Relaxed structures: amorphous Fe82B10Ni8

A learned potential made each cell by melting and quenching, and DFT then relaxed it at 0 K.

A cell of the glass, with its volume free (10 B, 82 Fe and 8 Ni atoms), relaxed in r2SCAN:
100
Lattice="10.4004 0 0 0 10.4004 0 0 0 10.4004" pbc="T T T"
Ni 8.17 8.424 0.1
Fe 7.808 2.245 0.178
Fe 2.615 1.834 0.377
Fe 5.234 1.902 0.384
Ni 10.263 2.429 0.394
Ni 6.473 4.147 0.399
Fe 1.9 8.382 0.481
Fe 0.903 0.179 0.807
Fe 3.805 10.153 0.77
Fe 6.956 0.095 0.863
Fe 4.973 5.981 1.09
Fe 7.712 6.073 1.105
Fe 9.905 6.997 1.195
Fe 6.081 8.291 1.263
Fe 9.43 9.357 1.743
B 5.035 3.623 1.75
Fe 0.271 4.605 1.825
Fe 2.046 6.242 1.783
Fe 3.009 4.063 1.937
Fe 3.762 8.025 1.955
Fe 8.442 3.621 2.197
Fe 9.143 1.243 2.297
Fe 1.215 2.353 2.415
Fe 3.954 1.857 2.541
Fe 6.535 2.186 2.492
Fe 2.487 10.32 2.73
Fe 6.29 5.046 2.798
Fe 1.137 8.317 2.811
B 0.445 0.003 2.915
B 0.321 6.437 2.944
Fe 5.011 10.059 2.934
Fe 8.263 7.65 3.028
Fe 7.258 9.946 3.438
Fe 9.12 5.449 3.645
Fe 3.754 6.116 3.614
Fe 5.757 7.609 3.6
Fe 1.562 5.168 3.944
Fe 4.612 3.613 3.97
Fe 10.112 3.416 4.161
Fe 3.563 8.51 4.352
Fe 9.425 9.735 4.352
Fe 7.129 3.674 4.529
Fe 0.578 1.227 4.587
Fe 5.896 1.347 4.641
Fe 8.444 1.634 4.607
B 5.378 5.384 4.707
Fe 10.234 7.445 4.707
Fe 2.21 2.976 4.817
Fe 3.578 0.559 4.852
Fe 1.46 9.476 4.939
Fe 7.31 5.995 4.966
B 5.474 9.403 5.191
Fe 7.441 8.184 5.407
Fe 3.518 5.047 5.931
Fe 5.002 7.115 5.859
Fe 2.091 7.14 6.04
Fe 0.689 5.069 6.075
Fe 7.382 10.315 6.088
Fe 4.27 2.627 6.219
B 9.14 8.924 6.216
Fe 8.61 4.449 6.414
Fe 10.354 2.636 6.472
Fe 5.891 4.465 6.543
Fe 1.979 0.876 6.673
Fe 7.269 2.276 6.672
Fe 9.413 6.867 6.765
Fe 3.449 9.179 6.78
Fe 5.176 0.588 6.873
Fe 0.614 8.935 7.081
Fe 9.52 0.487 7.151
Ni 2.083 3.329 7.269
Fe 7.063 6.493 7.284
B 3.785 7.142 7.498
Fe 5.83 8.688 7.545
B 4.059 3.934 7.83
B 0.663 6.62 7.828
Fe 2.426 5.433 8.075
Fe 8.219 8.761 8.089
Fe 10.379 4.49 8.288
Fe 4.941 5.716 8.41
Fe 3.466 1.922 8.51
Fe 8.893 2.527 8.488
Fe 5.779 2.791 8.523
Ni 2.191 7.772 8.525
Fe 7.171 0.574 8.621
Fe 0.833 1.662 8.75
Fe 7.462 4.517 8.66
Fe 2.32 10.097 9.037
Fe 8.941 6.494 9.083
Fe 4.882 0.107 9.159
Fe 10.381 8.557 9.439
Fe 6.548 6.99 9.552
Fe 4.352 8.173 9.638
B 6.43 9.123 9.578
Fe 9.257 0.3 9.869
Fe 0.827 6.18 9.901
Ni 4.11 3.945 9.997
Fe 1.67 3.953 10.217
Ni 3.141 6.246 10.183
Ni 9.153 4.489 10.388

A cell of the glass, with its volume free (10 B, 82 Fe and 8 Ni atoms), relaxed in r2SCAN:
100
Lattice="10.4004 0 0 0 10.4004 0 0 0 10.4004" pbc="T T T"
Fe 5.032 9.532 0.036
Fe 3.937 1.305 0.273
Fe 2.244 9.967 0.337
Fe 8.925 7.168 0.434
Fe 10.225 0.284 0.537
Fe 1.463 1.971 0.569
Fe 6.309 7.216 0.578
Fe 3.742 7.449 0.56
Fe 5.744 3.177 0.765
Fe 7.906 0.95 0.892
Fe 7.516 4.933 1.028
Fe 9.545 3.166 1.088
Fe 2.539 5.466 1.226
Fe 1.113 7.956 1.231
Fe 10.363 5.6 1.619
Fe 3.535 3.198 1.777
Fe 6.589 9.189 1.925
Fe 9.091 9.122 2.018
Fe 5.037 5.384 2.091
Fe 5.43 1.138 2.189
Fe 3.79 9.455 2.236
Fe 2.389 1.126 2.474
Fe 7.408 2.768 2.499
Fe 7.806 6.716 2.532
Fe 1.179 3.45 2.551
Fe 9.843 1.447 2.697
Fe 2.785 7.2 2.936
Fe 1.018 9.557 2.949
B 3.202 4.772 3.142
Fe 5.311 7.494 3.11
Ni 7.567 0.409 3.289
Fe 9.027 4.591 3.374
Fe 10.111 7.341 3.543
Fe 4.986 3.448 3.712
Ni 1.365 5.395 3.867
Ni 3.911 1.157 4.147
Fe 5.505 9.682 4.076
Fe 6.507 5.577 4.208
Fe 7.6 8.341 4.189
B 7.017 3.509 4.305
Fe 9.471 10.066 4.345
Fe 1.059 1.323 4.538
B 8.453 6.382 4.601
Fe 2.772 9.594 4.558
Fe 2.694 3.323 4.678
B 3.971 7.949 4.673
Fe 8.578 2.136 4.849
Fe 4.051 5.794 4.808
Fe 6.186 1.56 4.885
Fe 0.18 3.53 5.017
Fe 1.737 7.462 5.067
Fe 8.174 4.413 5.645
B 4.334 2.298 5.663
Fe 10.114 5.822 5.774
Fe 5.789 7.838 5.802
Fe 9.304 8.053 5.855
Fe 0.788 9.562 5.855
Fe 7.519 10.185 5.911
Fe 5.867 3.708 6.043
Fe 4.535 9.854 6.217
Fe 2.661 1.026 6.385
Fe 2.2 5.348 6.36
Fe 7.493 6.459 6.541
Fe 9.903 1.032 6.584
Fe 3.515 7.581 6.758
Fe 1.225 2.781 6.947
Fe 3.638 3.649 7.047
B 2.474 9.359 6.983
Ni 7.219 1.905 7.296
Fe 5.147 5.677 7.256
Fe 9.185 3.189 7.355
Fe 1.065 7.613 7.413
Ni 4.805 1.667 7.548
B 7.206 4.382 7.498
B 9.802 9.274 7.5
B 8.749 5.163 7.625
Fe 7.83 8.532 7.8
Fe 0.444 4.969 7.923
Fe 6.173 10.091 7.969
Fe 1.056 0.011 8.305
B 2.157 3.998 8.339
Fe 9.395 6.946 8.253
Fe 3.72 10.171 8.508
Ni 5.775 3.593 8.607
Fe 5.251 7.781 8.626
Fe 8.693 0.428 8.651
Fe 2.992 5.904 8.721
Fe 2.467 1.885 8.781
Fe 7.223 5.956 9.036
Ni 2.497 8.308 9.093
Fe 10.279 2.286 9.188
Fe 10.2 8.79 9.566
Ni 6.175 1.224 9.689
Fe 7.797 3.007 9.659
Fe 3.676 3.619 9.711
Fe 9.334 4.872 9.75
Fe 0.901 6.505 9.839
Fe 5.035 5.487 10.032
Fe 7.549 9.135 10.058
Fe 1.253 4.137 10.212

A cell of the glass, with its volume free (10 B, 82 Fe and 8 Ni atoms), relaxed in r2SCAN:
100
Lattice="10.4071 0 0 0 10.4071 0 0 0 10.4071" pbc="T T T"
Fe 2.929 5.837 0.053
Fe 8.443 9.452 0.063
B 0.835 5.78 0.312
Fe 1.332 7.745 0.357
Fe 0.629 10.269 0.699
Fe 2.74 1.076 1.045
Fe 7.856 2.781 0.951
B 9.899 8.419 0.989
B 8.735 0.878 1.105
Fe 7.393 5.363 1.129
Fe 1.451 4.038 1.243
B 4.591 0.069 1.279
Fe 3.125 8.907 1.341
Fe 6.794 0.05 1.45
Fe 5.118 2.116 1.541
Fe 4.939 6.899 1.461
Fe 0.075 1.976 1.924
Fe 4.24 4.523 2.046
Fe 8.068 7.799 2.055
Fe 10.148 6.136 2.199
Fe 2.283 6.245 2.299
Fe 9.377 9.913 2.476
Fe 0.729 8.323 2.627
Fe 5.331 8.92 2.57
Fe 2.609 2.631 2.734
Fe 9.299 3.909 2.669
Fe 6.616 3.641 2.802
B 5.98 5.655 2.811
Fe 8.147 1.672 3.074
Fe 1.446 0.256 3.301
Fe 3.821 0.433 3.276
Fe 7.992 5.718 3.483
Ni 6.031 0.823 3.613
Fe 1.088 4.2 3.749
Fe 2.88 8.454 3.691
Fe 4.254 6.534 3.848
Ni 4.665 2.79 3.937
Fe 7.49 9.48 3.892
B 0.842 2.14 4.106
Fe 6.48 7.294 4.134
B 7.993 3.926 4.43
Fe 1.175 6.615 4.395
Fe 9.119 7.695 4.462
Fe 9.382 0.425 4.704
Fe 5.948 4.814 4.815
Fe 0.753 9.006 5.031
Fe 4.932 8.961 4.962
Fe 2.712 2.103 5.087
Fe 9.513 2.717 5.056
Fe 3.132 4.742 5.063
Fe 6.768 2.434 5.223
Fe 9.691 5.151 5.184
Fe 2.839 10.061 5.524
Ni 4.776 0.961 5.636
B 0.996 3.289 5.674
Fe 6.958 0.188 5.93
Fe 0.848 1.054 6.092
Fe 2.764 7.399 6.131
Fe 5.04 6.624 6.212
Ni 6.98 8.36 6.223
Fe 4.553 3.247 6.303
Fe 7.674 6.175 6.302
Ni 1.31 5.24 6.545
Fe 8.014 3.842 6.609
Fe 10.386 7.301 6.573
Fe 9.263 9.479 6.7
Fe 8.61 1.381 7.179
Fe 2.369 3.219 7.33
Fe 1.708 9.162 7.397
Fe 4.604 9.406 7.447
Fe 3.232 1.077 7.613
Fe 10.342 3.084 7.608
Fe 5.914 4.563 7.604
Fe 6.037 1.832 7.673
Fe 3.54 5.361 7.921
Fe 9.609 5.378 7.919
Ni 5.977 7.273 8.191
Fe 8.461 7.688 8.217
Ni 0.503 0.56 8.318
Fe 6.883 9.665 8.274
B 4.389 3.013 8.361
Fe 1.446 6.859 8.491
B 8.889 10.314 8.661
Ni 8.053 3.259 8.822
Fe 1.358 4.539 9.084
Fe 7.538 5.502 9.057
Fe 3.71 7.674 9.05
Fe 10.348 8.821 9.131
Fe 2.645 9.88 9.541
Fe 7.21 1.093 9.718
Fe 4.605 1.155 9.668
Fe 9.522 1.682 9.812
Fe 1.426 2.187 9.781
Fe 5.933 3.377 9.908
Fe 5.23 5.644 9.873
Fe 5.308 9.261 10.138
Fe 3.492 3.452 10.176
Fe 9.365 6.724 10.292
Fe 9.716 4.188 10.394
Fe 6.891 7.566 10.366

A cell of the glass, with its volume free (10 B, 82 Fe and 8 Ni atoms), relaxed in r2SCAN:
100
Lattice="10.4225 0 0 0 10.4225 0 0 0 10.4225" pbc="T T T"
Fe 2.369 0.178 0.139
Fe 2.202 2.847 0.099
Fe 3.306 5.058 0.095
Fe 0.86 8.663 0.08
Fe 0.022 0.999 0.248
Fe 3.752 7.513 0.311
Fe 4.681 9.739 0.319
Fe 8.517 2.685 0.646
Fe 8.596 8.969 0.724
B 0.24 3.026 0.854
Fe 6.17 7.948 1.115
Fe 6.187 1.664 1.366
Fe 4.229 3.292 1.596
Fe 1.708 6.524 1.58
Fe 8.008 6.543 1.667
Fe 6.712 4.374 1.755
Fe 8.397 0.679 1.878
Fe 9.546 4.747 1.894
Fe 1.725 4.123 2.127
Fe 2.287 9.031 2.128
Fe 3.917 0.532 2.219
Fe 0.109 10.016 2.202
Fe 1.818 1.577 2.261
Fe 4.106 5.864 2.276
Fe 10.16 7.579 2.339
Ni 6.203 9.957 2.282
Ni 10.081 2.41 2.635
Fe 4.433 8.438 2.816
Fe 8.22 8.991 3.064
Fe 7.762 2.658 3.19
Fe 6.276 6.807 3.287
Fe 5.435 2.175 3.523
B 2.289 5.652 3.489
Fe 7.969 4.912 3.812
Fe 3.341 3.898 3.905
Fe 5.589 4.577 3.937
B 5.082 0.013 3.954
Ni 0.249 5.272 4.008
Fe 1.867 7.583 4.096
Fe 7.101 0.582 4.184
Fe 1.506 0.002 4.316
Fe 9.613 0.725 4.286
Fe 8.528 7.053 4.293
Fe 3.388 1.424 4.41
Fe 1.259 2.756 4.497
Ni 10.161 8.791 4.506
Fe 4.18 6.745 4.681
Fe 6.257 8.744 4.837
Fe 9.343 3.168 4.939
Fe 3.628 9.292 4.905
B 4.739 3.034 5.23
B 8.255 9.564 5.176
Fe 6.859 3.3 5.61
Fe 2.244 5.256 5.556
Ni 6.455 6.282 5.767
Fe 5.322 0.92 5.934
Fe 0.181 6.835 5.867
Fe 8.635 5.323 6.123
Fe 8.16 1.247 6.156
Fe 4.523 4.928 6.335
Fe 1.449 9.036 6.304
Fe 2.954 2.825 6.403
Ni 8.373 7.87 6.423
Fe 0.505 4.05 6.537
Fe 0.393 1.549 6.609
Fe 9.64 9.833 6.703
Fe 3.005 0.252 6.819
Fe 2.809 7.187 6.845
B 5.145 2.983 6.904
Fe 4.978 8.303 6.871
Fe 7.016 9.82 7.236
Fe 8.763 3.226 7.315
B 1.254 5.969 7.373
B 4.307 1.735 7.784
Fe 6.647 4.43 7.885
Fe 6.512 1.861 8.043
Fe 7.393 6.696 8.149
Fe 0.328 7.854 8.102
Fe 9.876 5.468 8.242
Ni 2.108 4.426 8.303
Ni 4.896 10.329 8.338
Fe 4.463 6.295 8.434
Fe 2.273 1.746 8.499
Fe 0.773 10.253 8.526
Fe 8.885 0.937 8.574
Fe 4.296 3.677 8.714
Fe 3.016 8.834 8.723
Fe 8.621 8.81 8.834
B 8.016 2.916 9.115
Fe 10.387 2.907 9.079
Fe 5.927 8.268 9.196
Fe 1.892 6.647 9.335
Fe 6.971 0.176 9.965
Fe 4.409 1.616 10.012
Fe 8.204 4.908 9.966
Fe 6.239 3.272 10.097
B 7.614 7.202 10.152
Fe 9.752 6.833 10.34
Fe 0.67 4.845 10.384
Fe 5.85 5.81 10.367
